Relaxed structures from a DFT study of Si2H6 adsorbed on hydroxylated rutile SnO2(110), with 4.7 terminal OH and 4.7 bridging OH per nm²

They can include metastable forms and reference structures, such as a clean host or a free molecule. Learned potentials proposed many of the starting structures, and made any amorphous part.

A slab (H30O108Si2Sn48), relaxed in r2SCAN+rVV10 with the first 90 atoms held:
188
Lattice="11.7086 0 0 4.0184 10.9974 0 0 0 36" pbc="T T F"
H 0.828 0.143 5.003
H 3.453 1.976 5.006
H 6.062 3.806 5
H 8.692 5.643 5.003
H 11.317 7.475 5.007
H 13.927 9.304 5.001
O 2.922 1.295 5.444
O 5.537 3.125 5.444
O 8.164 4.962 5.444
O 10.786 6.794 5.445
O 13.402 8.622 5.445
O 4.319 10.459 5.444
H 6.565 1.755 5.693
H 9.187 3.588 5.692
H 11.807 5.422 5.694
H 2.718 7.256 5.695
H 5.341 9.089 5.694
H 7.963 10.921 5.693
O 7.095 1.01 6.107
O 9.716 2.843 6.107
O 12.337 4.676 6.109
O 3.249 6.51 6.108
O 5.871 8.343 6.108
O 8.492 10.176 6.108
O 9.669 0.12 7.24
O 12.29 1.953 7.241
O 3.202 3.786 7.242
O 5.824 5.619 7.24
O 8.445 7.452 7.241
O 11.066 9.284 7.242
Sn 2.659 1.777 7.392
Sn 5.279 3.61 7.392
Sn 7.901 5.443 7.391
Sn 10.522 7.275 7.392
Sn 13.143 9.109 7.392
Sn 4.056 10.942 7.392
Sn 8.5 1.793 7.465
Sn 11.122 3.626 7.466
Sn 2.034 5.459 7.466
Sn 4.655 7.292 7.465
Sn 7.277 9.125 7.465
Sn 9.898 10.958 7.466
O 4.719 1.633 7.638
O 7.339 3.466 7.635
O 9.961 5.299 7.638
O 12.582 7.132 7.638
O 3.494 8.965 7.635
O 6.116 10.798 7.637
O 7.262 0.776 8.745
O 9.883 2.609 8.745
O 12.504 4.442 8.746
O 3.417 6.274 8.745
O 6.038 8.107 8.745
O 8.659 9.94 8.746
O 11.658 0.071 9.449
O 2.571 1.904 9.449
O 5.192 3.738 9.449
O 7.813 5.571 9.449
O 10.434 7.403 9.45
O 13.056 9.236 9.45
Sn 1.314 0.911 10.747
O 5.114 1.058 10.712
Sn 3.936 2.744 10.747
O 7.735 2.891 10.712
Sn 6.556 4.577 10.747
O 10.356 4.724 10.713
Sn 9.178 6.41 10.747
O 12.977 6.557 10.713
Sn 11.799 8.243 10.747
O 3.89 8.39 10.713
Sn 14.42 10.076 10.748
O 6.511 10.223 10.714
Sn 7.173 0.904 10.802
Sn 9.794 2.737 10.802
Sn 12.415 4.57 10.802
Sn 3.328 6.403 10.802
Sn 5.949 8.236 10.802
Sn 8.57 10.069 10.803
O 9.226 0.759 10.857
O 11.847 2.592 10.857
O 2.76 4.425 10.857
O 5.381 6.258 10.858
O 8.002 8.091 10.858
O 10.623 9.924 10.857
O 2.657 1.782 12.054
O 5.278 3.615 12.054
O 7.899 5.448 12.054
O 10.52 7.28 12.055
O 13.141 9.114 12.055
O 4.054 10.947 12.054
O 7.123 0.976 12.847
O 9.744 2.809 12.848
O 12.365 4.642 12.848
O 3.277 6.475 12.848
O 5.899 8.308 12.848
O 8.519 10.141 12.848
O 9.642 0.165 14.044
O 12.263 1.998 14.044
O 3.175 3.831 14.044
O 5.797 5.664 14.044
O 8.418 7.496 14.044
O 11.038 9.329 14.044
Sn 11.695 0.02 14.1
Sn 2.607 1.853 14.099
Sn 5.228 3.686 14.099
Sn 7.85 5.518 14.1
Sn 10.47 7.351 14.101
Sn 13.091 9.184 14.1
Sn 5.844 0.013 14.153
O 4.666 1.699 14.19
Sn 8.466 1.846 14.154
O 7.288 3.532 14.189
Sn 11.087 3.679 14.154
O 9.909 5.364 14.191
Sn 13.708 5.512 14.156
O 12.529 7.197 14.19
Sn 4.621 7.345 14.154
O 3.442 9.031 14.19
Sn 7.242 9.177 14.155
O 6.064 10.863 14.19
O 7.21 0.85 15.45
O 9.832 2.685 15.453
O 12.451 4.516 15.454
O 3.366 6.349 15.452
O 5.987 8.182 15.452
O 8.608 10.015 15.453
O 11.607 0.147 16.156
O 2.519 1.98 16.155
O 5.141 3.812 16.155
O 7.764 5.645 16.158
O 10.381 7.476 16.158
O 13.002 9.31 16.155
O 5.064 1.12 17.265
O 7.683 2.953 17.26
O 10.307 4.785 17.278
O 12.926 6.619 17.259
O 3.839 8.452 17.263
O 6.46 10.284 17.264
Sn 1.282 0.961 17.435
Sn 3.904 2.794 17.434
Sn 6.524 4.626 17.436
Sn 9.145 6.459 17.44
Sn 11.766 8.29 17.436
Sn 14.386 10.123 17.433
Sn 7.122 0.976 17.505
Sn 9.743 2.808 17.511
Sn 12.367 4.643 17.512
Sn 3.277 6.475 17.509
Sn 5.899 8.308 17.509
Sn 8.52 10.14 17.51
O 9.199 0.798 17.653
O 11.821 2.635 17.665
O 2.735 4.466 17.658
O 5.355 6.301 17.662
O 7.975 8.132 17.664
O 10.598 9.966 17.663
O 2.692 1.74 18.79
O 5.307 3.578 18.793
O 7.929 5.407 18.797
O 10.55 7.243 18.796
O 13.173 9.07 18.791
O 4.086 10.906 18.793
H 3.222 0.993 19.205
H 5.837 2.832 19.206
H 8.457 4.661 19.211
H 11.082 6.499 19.213
H 13.706 8.325 19.205
H 4.619 10.155 19.201
O 6.868 1.472 19.453
O 9.46 3.259 19.463
O 12.131 5.15 19.458
O 3.014 6.959 19.456
O 5.633 8.8 19.456
O 8.256 10.624 19.458
H 6.365 0.786 19.913
H 8.881 2.591 19.859
H 11.668 4.453 19.944
H 2.473 6.284 19.891
H 5.101 8.125 19.902
H 7.726 9.944 19.898
H 9.234 0.395 20.64
H 12.354 2.342 20.598
H 15.036 9.966 21.437
Si 10.244 0.208 21.712
Si 11.655 2.064 21.878
H 10.879 3.271 22.265
H 0.975 1.821 22.924
H 9.526 0.023 23.001

A slab (H30O108Si2Sn48), relaxed in r2SCAN+rVV10 with the first 90 atoms held:
188
Lattice="11.7086 0 0 4.0184 10.9974 0 0 0 36" pbc="T T F"
H 0.828 0.143 5.003
H 3.453 1.976 5.006
H 6.062 3.806 5
H 8.692 5.643 5.003
H 11.317 7.475 5.007
H 13.927 9.304 5.001
O 2.922 1.295 5.444
O 5.537 3.125 5.444
O 8.164 4.962 5.444
O 10.786 6.794 5.445
O 13.402 8.622 5.445
O 4.319 10.459 5.444
H 6.565 1.755 5.693
H 9.187 3.588 5.692
H 11.807 5.422 5.694
H 2.718 7.256 5.695
H 5.341 9.089 5.694
H 7.963 10.921 5.693
O 7.095 1.01 6.107
O 9.716 2.843 6.107
O 12.337 4.676 6.109
O 3.249 6.51 6.108
O 5.871 8.343 6.108
O 8.492 10.176 6.108
O 9.669 0.12 7.24
O 12.29 1.953 7.241
O 3.202 3.786 7.242
O 5.824 5.619 7.24
O 8.445 7.452 7.241
O 11.066 9.284 7.242
Sn 2.659 1.777 7.392
Sn 5.279 3.61 7.392
Sn 7.901 5.443 7.391
Sn 10.522 7.275 7.392
Sn 13.143 9.109 7.392
Sn 4.056 10.942 7.392
Sn 8.5 1.793 7.465
Sn 11.122 3.626 7.466
Sn 2.034 5.459 7.466
Sn 4.655 7.292 7.465
Sn 7.277 9.125 7.465
Sn 9.898 10.958 7.466
O 4.719 1.633 7.638
O 7.339 3.466 7.635
O 9.961 5.299 7.638
O 12.582 7.132 7.638
O 3.494 8.965 7.635
O 6.116 10.798 7.637
O 7.262 0.776 8.745
O 9.883 2.609 8.745
O 12.504 4.442 8.746
O 3.417 6.274 8.745
O 6.038 8.107 8.745
O 8.659 9.94 8.746
O 11.658 0.071 9.449
O 2.571 1.904 9.449
O 5.192 3.738 9.449
O 7.813 5.571 9.449
O 10.434 7.403 9.45
O 13.056 9.236 9.45
Sn 1.314 0.911 10.747
O 5.114 1.058 10.712
Sn 3.936 2.744 10.747
O 7.735 2.891 10.712
Sn 6.556 4.577 10.747
O 10.356 4.724 10.713
Sn 9.178 6.41 10.747
O 12.977 6.557 10.713
Sn 11.799 8.243 10.747
O 3.89 8.39 10.713
Sn 14.42 10.076 10.748
O 6.511 10.223 10.714
Sn 7.173 0.904 10.802
Sn 9.794 2.737 10.802
Sn 12.415 4.57 10.802
Sn 3.328 6.403 10.802
Sn 5.949 8.236 10.802
Sn 8.57 10.069 10.803
O 9.226 0.759 10.857
O 11.847 2.592 10.857
O 2.76 4.425 10.857
O 5.381 6.258 10.858
O 8.002 8.091 10.858
O 10.623 9.924 10.857
O 2.657 1.782 12.054
O 5.278 3.615 12.054
O 7.899 5.448 12.054
O 10.52 7.28 12.055
O 13.141 9.114 12.055
O 4.054 10.947 12.054
O 7.123 0.976 12.848
O 9.743 2.808 12.848
O 12.366 4.642 12.847
O 3.278 6.474 12.848
O 5.899 8.307 12.848
O 8.52 10.14 12.848
O 9.642 0.164 14.044
O 12.262 1.996 14.044
O 3.176 3.83 14.045
O 5.797 5.663 14.044
O 8.418 7.496 14.044
O 11.039 9.329 14.045
Sn 11.695 0.019 14.101
Sn 2.607 1.852 14.099
Sn 5.229 3.685 14.1
Sn 7.849 5.518 14.099
Sn 10.471 7.351 14.1
Sn 13.092 9.184 14.101
Sn 5.845 0.013 14.154
O 4.666 1.698 14.19
Sn 8.466 1.846 14.155
O 7.288 3.531 14.19
Sn 11.087 3.678 14.153
O 9.909 5.364 14.19
Sn 13.709 5.512 14.155
O 12.53 7.197 14.19
Sn 4.621 7.344 14.155
O 3.443 9.03 14.191
Sn 7.242 9.177 14.156
O 6.063 10.863 14.19
O 12.453 4.514 15.449
O 7.211 0.85 15.452
O 9.832 2.683 15.453
O 3.366 6.35 15.454
O 5.985 8.181 15.454
O 8.608 10.015 15.452
O 11.606 0.143 16.158
O 2.519 1.977 16.154
O 5.142 3.812 16.157
O 7.761 5.645 16.155
O 10.383 7.478 16.155
O 13.006 9.31 16.158
O 5.063 1.119 17.263
O 7.684 2.952 17.264
O 10.308 4.785 17.267
O 12.924 6.617 17.257
O 3.841 8.45 17.278
O 6.46 10.283 17.261
Sn 1.281 0.959 17.435
Sn 3.902 2.791 17.434
Sn 6.525 4.626 17.436
Sn 9.146 6.459 17.434
Sn 11.766 8.291 17.436
Sn 14.387 10.123 17.44
Sn 7.123 0.975 17.508
Sn 9.744 2.808 17.512
Sn 12.366 4.641 17.505
Sn 3.276 6.473 17.513
Sn 5.901 8.306 17.512
Sn 8.52 10.14 17.509
O 9.2 0.8 17.663
O 11.822 2.633 17.664
O 2.733 4.463 17.652
O 5.354 6.299 17.67
O 7.978 8.131 17.659
O 10.597 9.965 17.661
O 2.689 1.738 18.79
O 5.311 3.571 18.794
O 7.936 5.407 18.79
O 10.549 7.244 18.793
O 13.171 9.071 18.796
O 4.084 10.909 18.796
H 3.22 0.991 19.204
H 5.845 2.821 19.203
H 8.464 4.659 19.206
H 11.079 6.499 19.208
H 13.7 8.322 19.207
H 4.615 10.166 19.212
O 6.858 1.463 19.456
O 9.479 3.292 19.459
O 12.122 5.14 19.453
O 2.978 6.929 19.463
O 5.66 8.81 19.458
O 8.256 10.624 19.457
H 6.333 0.783 19.901
H 8.942 2.617 19.899
H 11.627 4.452 19.92
H 2.38 6.273 19.854
H 5.188 8.116 19.938
H 7.716 9.947 19.891
H 2.987 3.817 20.674
H 5.835 6.116 20.676
H 6.624 3.952 21.392
Si 5.72 5.082 21.734
Si 3.507 4.367 21.95
H 2.647 5.512 22.35
H 3.399 3.318 22.997
H 6.187 5.672 23.016

A slab (H30O108Si2Sn48), relaxed in r2SCAN+rVV10 with the first 90 atoms held:
188
Lattice="11.7086 0 0 4.0184 10.9974 0 0 0 36" pbc="T T F"
H 0.828 0.143 5.003
H 3.453 1.976 5.006
H 6.062 3.806 5
H 8.692 5.643 5.003
H 11.317 7.475 5.007
H 13.927 9.304 5.001
O 2.922 1.295 5.444
O 5.537 3.125 5.444
O 8.164 4.962 5.444
O 10.786 6.794 5.445
O 13.402 8.622 5.445
O 4.319 10.459 5.444
H 6.565 1.755 5.693
H 9.187 3.588 5.692
H 11.807 5.422 5.694
H 2.718 7.256 5.695
H 5.341 9.089 5.694
H 7.963 10.921 5.693
O 7.095 1.01 6.107
O 9.716 2.843 6.107
O 12.337 4.676 6.109
O 3.249 6.51 6.108
O 5.871 8.343 6.108
O 8.492 10.176 6.108
O 9.669 0.12 7.24
O 12.29 1.953 7.241
O 3.202 3.786 7.242
O 5.824 5.619 7.24
O 8.445 7.452 7.241
O 11.066 9.284 7.242
Sn 2.659 1.777 7.392
Sn 5.279 3.61 7.392
Sn 7.901 5.443 7.391
Sn 10.522 7.275 7.392
Sn 13.143 9.109 7.392
Sn 4.056 10.942 7.392
Sn 8.5 1.793 7.465
Sn 11.122 3.626 7.466
Sn 2.034 5.459 7.466
Sn 4.655 7.292 7.465
Sn 7.277 9.125 7.465
Sn 9.898 10.958 7.466
O 4.719 1.633 7.638
O 7.339 3.466 7.635
O 9.961 5.299 7.638
O 12.582 7.132 7.638
O 3.494 8.965 7.635
O 6.116 10.798 7.637
O 7.262 0.776 8.745
O 9.883 2.609 8.745
O 12.504 4.442 8.746
O 3.417 6.274 8.745
O 6.038 8.107 8.745
O 8.659 9.94 8.746
O 11.658 0.071 9.449
O 2.571 1.904 9.449
O 5.192 3.738 9.449
O 7.813 5.571 9.449
O 10.434 7.403 9.45
O 13.056 9.236 9.45
Sn 1.314 0.911 10.747
O 5.114 1.058 10.712
Sn 3.936 2.744 10.747
O 7.735 2.891 10.712
Sn 6.556 4.577 10.747
O 10.356 4.724 10.713
Sn 9.178 6.41 10.747
O 12.977 6.557 10.713
Sn 11.799 8.243 10.747
O 3.89 8.39 10.713
Sn 14.42 10.076 10.748
O 6.511 10.223 10.714
Sn 7.173 0.904 10.802
Sn 9.794 2.737 10.802
Sn 12.415 4.57 10.802
Sn 3.328 6.403 10.802
Sn 5.949 8.236 10.802
Sn 8.57 10.069 10.803
O 9.226 0.759 10.857
O 11.847 2.592 10.857
O 2.76 4.425 10.857
O 5.381 6.258 10.858
O 8.002 8.091 10.858
O 10.623 9.924 10.857
O 2.657 1.782 12.054
O 5.278 3.615 12.054
O 7.899 5.448 12.054
O 10.52 7.28 12.055
O 13.141 9.114 12.055
O 4.054 10.947 12.054
O 7.123 0.977 12.848
O 9.744 2.808 12.848
O 12.365 4.642 12.848
O 3.278 6.474 12.848
O 5.898 8.308 12.848
O 8.52 10.141 12.848
O 9.641 0.164 14.044
O 12.263 1.998 14.045
O 3.175 3.83 14.044
O 5.797 5.664 14.044
O 8.418 7.497 14.044
O 11.039 9.329 14.044
Sn 11.694 0.02 14.1
Sn 2.607 1.852 14.1
Sn 5.229 3.686 14.099
Sn 7.85 5.519 14.099
Sn 10.471 7.351 14.101
Sn 13.092 9.184 14.101
Sn 5.845 0.013 14.155
O 4.666 1.699 14.19
Sn 8.466 1.846 14.156
O 7.288 3.532 14.19
Sn 11.087 3.679 14.155
O 9.909 5.364 14.19
Sn 13.708 5.511 14.155
O 12.53 7.197 14.191
Sn 4.621 7.344 14.155
O 3.442 9.03 14.19
Sn 7.242 9.177 14.154
O 6.063 10.863 14.19
O 7.21 0.85 15.453
O 9.833 2.682 15.452
O 12.453 4.516 15.453
O 3.365 6.349 15.453
O 5.987 8.183 15.452
O 8.608 10.015 15.451
O 11.605 0.147 16.155
O 2.52 1.979 16.158
O 5.141 3.813 16.154
O 7.763 5.646 16.155
O 10.384 7.478 16.157
O 13.002 9.31 16.157
O 5.062 1.12 17.265
O 7.685 2.953 17.262
O 10.305 4.785 17.262
O 12.928 6.619 17.27
O 3.839 8.451 17.262
O 6.46 10.285 17.263
Sn 1.28 0.959 17.434
Sn 3.905 2.795 17.434
Sn 6.526 4.627 17.433
Sn 9.146 6.459 17.437
Sn 11.765 8.291 17.439
Sn 14.386 10.123 17.435
Sn 7.123 0.977 17.512
Sn 9.745 2.808 17.509
Sn 12.365 4.643 17.511
Sn 3.279 6.474 17.511
Sn 5.898 8.308 17.509
Sn 8.52 10.139 17.507
O 9.2 0.8 17.663
O 11.823 2.633 17.663
O 2.733 4.465 17.664
O 5.356 6.3 17.659
O 7.976 8.133 17.66
O 10.596 9.966 17.665
O 2.695 1.734 18.799
O 5.312 3.579 18.788
O 7.93 5.41 18.793
O 10.55 7.24 18.795
O 13.171 9.074 18.795
O 4.082 10.906 18.79
H 3.233 0.973 19.191
H 5.839 2.835 19.209
H 8.46 4.663 19.206
H 11.079 6.492 19.208
H 13.702 8.328 19.209
H 4.614 10.165 19.21
O 6.862 1.465 19.458
O 9.482 3.296 19.456
O 12.093 5.124 19.458
O 3.029 6.969 19.458
O 5.641 8.793 19.456
O 8.247 10.632 19.454
H 6.33 0.791 19.905
H 8.96 2.614 19.903
H 11.568 4.437 19.895
H 2.531 6.278 19.918
H 5.111 8.114 19.899
H 7.707 9.961 19.895
H 3.036 4.227 20.7
H 11.943 2.302 20.777
H 1.62 0.395 21.289
H 4.372 2.324 21.336
Si 1.265 1.777 21.709
Si 3.178 3.135 21.693
H 3.418 3.744 23.027
H 0.67 1.702 23.069

A slab (H30O108Si2Sn48), relaxed in r2SCAN+rVV10 with the first 90 atoms held:
188
Lattice="11.7086 0 0 4.0184 10.9974 0 0 0 36" pbc="T T F"
H 0.828 0.143 5.003
H 3.453 1.976 5.006
H 6.062 3.806 5
H 8.692 5.643 5.003
H 11.317 7.475 5.007
H 13.927 9.304 5.001
O 2.922 1.295 5.444
O 5.537 3.125 5.444
O 8.164 4.962 5.444
O 10.786 6.794 5.445
O 13.402 8.622 5.445
O 4.319 10.459 5.444
H 6.565 1.755 5.693
H 9.187 3.588 5.692
H 11.807 5.422 5.694
H 2.718 7.256 5.695
H 5.341 9.089 5.694
H 7.963 10.921 5.693
O 7.095 1.01 6.107
O 9.716 2.843 6.107
O 12.337 4.676 6.109
O 3.249 6.51 6.108
O 5.871 8.343 6.108
O 8.492 10.176 6.108
O 9.669 0.12 7.24
O 12.29 1.953 7.241
O 3.202 3.786 7.242
O 5.824 5.619 7.24
O 8.445 7.452 7.241
O 11.066 9.284 7.242
Sn 2.659 1.777 7.392
Sn 5.279 3.61 7.392
Sn 7.901 5.443 7.391
Sn 10.522 7.275 7.392
Sn 13.143 9.109 7.392
Sn 4.056 10.942 7.392
Sn 8.5 1.793 7.465
Sn 11.122 3.626 7.466
Sn 2.034 5.459 7.466
Sn 4.655 7.292 7.465
Sn 7.277 9.125 7.465
Sn 9.898 10.958 7.466
O 4.719 1.633 7.638
O 7.339 3.466 7.635
O 9.961 5.299 7.638
O 12.582 7.132 7.638
O 3.494 8.965 7.635
O 6.116 10.798 7.637
O 7.262 0.776 8.745
O 9.883 2.609 8.745
O 12.504 4.442 8.746
O 3.417 6.274 8.745
O 6.038 8.107 8.745
O 8.659 9.94 8.746
O 11.658 0.071 9.449
O 2.571 1.904 9.449
O 5.192 3.738 9.449
O 7.813 5.571 9.449
O 10.434 7.403 9.45
O 13.056 9.236 9.45
Sn 1.314 0.911 10.747
O 5.114 1.058 10.712
Sn 3.936 2.744 10.747
O 7.735 2.891 10.712
Sn 6.556 4.577 10.747
O 10.356 4.724 10.713
Sn 9.178 6.41 10.747
O 12.977 6.557 10.713
Sn 11.799 8.243 10.747
O 3.89 8.39 10.713
Sn 14.42 10.076 10.748
O 6.511 10.223 10.714
Sn 7.173 0.904 10.802
Sn 9.794 2.737 10.802
Sn 12.415 4.57 10.802
Sn 3.328 6.403 10.802
Sn 5.949 8.236 10.802
Sn 8.57 10.069 10.803
O 9.226 0.759 10.857
O 11.847 2.592 10.857
O 2.76 4.425 10.857
O 5.381 6.258 10.858
O 8.002 8.091 10.858
O 10.623 9.924 10.857
O 2.657 1.782 12.054
O 5.278 3.615 12.054
O 7.899 5.448 12.054
O 10.52 7.28 12.055
O 13.141 9.114 12.055
O 4.054 10.947 12.054
O 7.132 0.969 12.859
O 9.754 2.797 12.86
O 12.38 4.631 12.864
O 3.284 6.459 12.865
O 5.905 8.295 12.861
O 8.524 10.129 12.859
Sn 5.847 0.008 14.135
Sn 11.7 0.01 14.092
O 9.64 0.161 14.11
Sn 2.617 1.842 14.097
O 12.27 1.993 14.12
Sn 5.239 3.672 14.098
Sn 11.092 3.677 14.149
O 3.183 3.823 14.128
Sn 7.857 5.511 14.099
O 5.801 5.654 14.124
Sn 10.478 7.344 14.1
O 8.421 7.496 14.111
Sn 13.096 9.172 14.098
O 11.04 9.328 14.098
O 4.672 1.69 14.218
Sn 8.469 1.841 14.152
O 7.296 3.525 14.227
O 9.914 5.361 14.23
Sn 13.713 5.506 14.171
O 12.533 7.189 14.225
Sn 4.621 7.338 14.155
O 3.444 9.024 14.229
Sn 7.245 9.175 14.153
O 6.069 10.857 14.223
O 7.158 0.889 15.492
O 9.806 2.714 15.482
O 12.434 4.519 15.494
O 3.365 6.361 15.496
O 5.978 8.207 15.48
O 8.599 10.069 15.493
O 11.639 0.106 16.182
O 2.595 1.899 16.208
O 5.208 3.706 16.21
O 7.798 5.598 16.202
O 10.398 7.462 16.197
O 13.005 9.281 16.189
O 12.927 6.61 17.347
Sn 1.277 0.951 17.439
O 10.291 4.757 17.45
O 3.868 8.451 17.396
Sn 14.397 10.101 17.436
O 6.494 10.298 17.429
Sn 7.152 0.937 17.517
Sn 3.909 2.793 17.476
Sn 9.757 2.773 17.509
O 7.673 2.927 17.512
Sn 6.53 4.629 17.457
Sn 12.368 4.638 17.531
Sn 3.28 6.471 17.539
Sn 9.158 6.454 17.464
Sn 5.916 8.289 17.507
Sn 11.774 8.277 17.468
Sn 8.537 10.11 17.521
O 9.213 0.768 17.605
O 5.087 1.102 17.692
O 11.822 2.62 17.743
O 2.734 4.454 17.703
O 5.366 6.299 17.716
O 7.991 8.124 17.672
O 10.594 9.96 17.793
O 13.182 9.079 18.85
O 2.612 1.822 18.883
O 5.243 3.696 18.889
O 7.887 5.466 18.875
O 10.553 7.245 18.863
O 4.058 10.945 18.855
H 11.09 6.524 19.278
H 13.708 8.348 19.273
H 4.569 10.23 19.299
H 2.147 2.459 19.445
H 4.808 4.364 19.439
H 8.361 4.781 19.38
O 12.217 5.049 19.536
O 3.038 6.825 19.528
O 5.818 8.751 19.528
O 9.446 2.873 19.578
O 7.496 1.207 19.715
H 8.244 1.926 19.714
H 7.202 9.408 19.739
O 8.036 10.012 19.728
H 2.365 6.212 19.86
H 10.179 2.441 20.034
H 11.59 4.448 19.955
H 5.472 8.015 20.048
H 4.896 1.196 20.724
H 10.893 9.939 20.711
Si 4.032 0.044 21.044
Si 7.681 0.143 20.996
H 13.136 10.826 21.168
H 2.65 0.469 21.365
H 7.191 0.818 22.222
H 8.593 10.303 22.209

A slab (H24O108Sn48), relaxed in r2SCAN+rVV10 with the first 90 atoms held:
180
Lattice="11.7086 0 0 4.0184 10.9974 0 0 0 32" pbc="T T F"
H 0.828 0.143 5.003
H 3.453 1.976 5.006
H 6.062 3.806 5
H 8.692 5.643 5.003
H 11.317 7.475 5.007
H 13.927 9.304 5.001
O 2.922 1.295 5.444
O 5.537 3.125 5.444
O 8.164 4.962 5.444
O 10.786 6.794 5.445
O 13.402 8.622 5.445
O 4.319 10.459 5.444
H 6.565 1.755 5.693
H 9.187 3.588 5.692
H 11.807 5.422 5.694
H 2.718 7.256 5.695
H 5.341 9.089 5.694
H 7.963 10.921 5.693
O 7.095 1.01 6.107
O 9.716 2.843 6.107
O 12.337 4.676 6.109
O 3.249 6.51 6.108
O 5.871 8.343 6.108
O 8.492 10.176 6.108
O 9.669 0.12 7.24
O 12.29 1.953 7.241
O 3.202 3.786 7.242
O 5.824 5.619 7.24
O 8.445 7.452 7.241
O 11.066 9.284 7.242
Sn 2.659 1.777 7.392
Sn 5.279 3.61 7.392
Sn 7.901 5.443 7.391
Sn 10.522 7.275 7.392
Sn 13.143 9.109 7.392
Sn 4.056 10.942 7.392
Sn 8.5 1.793 7.465
Sn 11.122 3.626 7.466
Sn 2.034 5.459 7.466
Sn 4.655 7.292 7.465
Sn 7.277 9.125 7.465
Sn 9.898 10.958 7.466
O 4.719 1.633 7.638
O 7.339 3.466 7.635
O 9.961 5.299 7.638
O 12.582 7.132 7.638
O 3.494 8.965 7.635
O 6.116 10.798 7.637
O 7.262 0.776 8.745
O 9.883 2.609 8.745
O 12.504 4.442 8.746
O 3.417 6.274 8.745
O 6.038 8.107 8.745
O 8.659 9.94 8.746
O 11.658 0.071 9.449
O 2.571 1.904 9.449
O 5.192 3.738 9.449
O 7.813 5.571 9.449
O 10.434 7.403 9.45
O 13.056 9.236 9.45
Sn 1.314 0.911 10.747
O 5.114 1.058 10.712
Sn 3.936 2.744 10.747
O 7.735 2.891 10.712
Sn 6.556 4.577 10.747
O 10.356 4.724 10.713
Sn 9.178 6.41 10.747
O 12.977 6.557 10.713
Sn 11.799 8.243 10.747
O 3.89 8.39 10.713
Sn 14.42 10.076 10.748
O 6.511 10.223 10.714
Sn 7.173 0.904 10.802
Sn 9.794 2.737 10.802
Sn 12.415 4.57 10.802
Sn 3.328 6.403 10.802
Sn 5.949 8.236 10.802
Sn 8.57 10.069 10.803
O 9.226 0.759 10.857
O 11.847 2.592 10.857
O 2.76 4.425 10.857
O 5.381 6.258 10.858
O 8.002 8.091 10.858
O 10.623 9.924 10.857
O 2.657 1.782 12.054
O 5.278 3.615 12.054
O 7.899 5.448 12.054
O 10.52 7.28 12.055
O 13.141 9.114 12.055
O 4.054 10.947 12.054
O 9.743 2.796 12.847
O 12.371 4.632 12.844
O 3.286 6.467 12.846
O 7.122 0.965 12.855
O 5.912 8.304 12.851
O 8.53 10.137 12.858
Sn 11.697 0.015 14.094
O 9.643 0.163 14.057
Sn 2.612 1.844 14.098
O 12.267 1.995 14.059
Sn 5.234 3.679 14.098
Sn 11.083 3.673 14.146
O 3.178 3.825 14.064
Sn 7.854 5.516 14.095
Sn 13.711 5.509 14.146
O 5.797 5.662 14.06
Sn 10.474 7.346 14.099
O 8.42 7.496 14.057
Sn 13.095 9.18 14.098
O 11.041 9.325 14.063
Sn 5.847 0.009 14.184
O 4.667 1.698 14.192
Sn 8.459 1.839 14.167
O 7.289 3.532 14.18
O 9.911 5.361 14.172
O 12.534 7.191 14.179
Sn 4.628 7.348 14.151
O 3.445 9.026 14.171
Sn 7.251 9.182 14.17
O 6.064 10.861 14.181
O 9.819 2.704 15.45
O 12.449 4.519 15.442
O 3.364 6.353 15.445
O 7.191 0.879 15.477
O 5.972 8.208 15.46
O 8.584 10.048 15.485
O 11.634 0.108 16.146
O 7.779 5.622 16.147
O 13.037 9.275 16.148
O 2.545 1.934 16.162
O 5.165 3.78 16.161
O 10.399 7.438 16.151
O 7.666 2.947 17.306
O 10.303 4.783 17.285
O 12.926 6.613 17.285
O 3.842 8.448 17.285
Sn 1.271 0.948 17.424
O 5.064 1.138 17.393
Sn 3.904 2.788 17.42
Sn 6.538 4.628 17.421
Sn 9.143 6.456 17.435
Sn 11.768 8.289 17.418
Sn 14.39 10.122 17.431
O 6.483 10.303 17.359
Sn 9.736 2.804 17.509
Sn 12.358 4.638 17.489
Sn 3.279 6.477 17.494
Sn 5.905 8.312 17.522
O 10.616 9.947 17.538
O 9.235 0.802 17.578
Sn 7.138 0.959 17.566
O 11.814 2.625 17.636
O 2.73 4.463 17.638
O 7.962 8.103 17.608
Sn 8.543 10.127 17.576
O 5.361 6.3 17.651
O 2.613 1.834 18.802
O 5.244 3.674 18.801
O 7.926 5.402 18.798
O 10.552 7.245 18.79
O 13.17 9.075 18.788
O 4.082 10.912 18.798
H 8.451 4.65 19.207
H 11.073 6.519 19.221
H 13.692 8.351 19.221
H 4.615 10.17 19.213
H 2.187 2.41 19.45
H 4.854 4.284 19.441
O 7.193 1.141 19.531
O 9.489 3.261 19.463
O 12.153 5.015 19.469
O 3.05 6.845 19.471
O 5.624 8.765 19.472
O 8.583 10.286 19.542
H 11.512 4.396 19.849
H 2.403 6.226 19.841
H 6.469 0.64 19.931
H 8.932 2.582 19.879
H 5.086 8.085 19.9
H 7.848 9.8 19.936
